Relaxed structures from a DFT study of gaseous GeBrI3; name: bromotriiodogermane

They can include metastable forms and fragments. An ion may have rearranged or come apart. Learned potentials proposed many of the starting structures.

The neutral form of GeBrI3 (1 Br, 1 Ge and 3 I atoms, singlet), relaxed in ωB97X-D3(BJ):
5
pbc="F F F"
Ge 0.014 -0.012 -0.009
Br 1.673 -1.256 -0.952
I 0.785 2.32 0.19
I -0.491 -0.93 2.22
I -1.981 -0.123 -1.45

The cation of GeBrI3 (1 Br, 1 Ge and 3 I atoms, charge +1, doublet), relaxed in ωB97X-D3(BJ):
5
pbc="F F F"
Ge 0.269 0.098 -0.086
Br 1.782 -1.266 -0.987
I 0.877 2.415 0.182
I -0.888 -0.941 1.896
I -2.041 -0.306 -1.006

The anion of GeBrI3 (1 Br, 1 Ge and 3 I atoms, charge -1, doublet), relaxed in ωB97X-D3(BJ):
5
pbc="F F F"
Ge 0.101 -0.02 0.031
Br -2.078 0.592 -0.712
I 1.336 2.325 0.324
I 1.01 -1.565 -1.93
I -0.369 -1.332 2.287
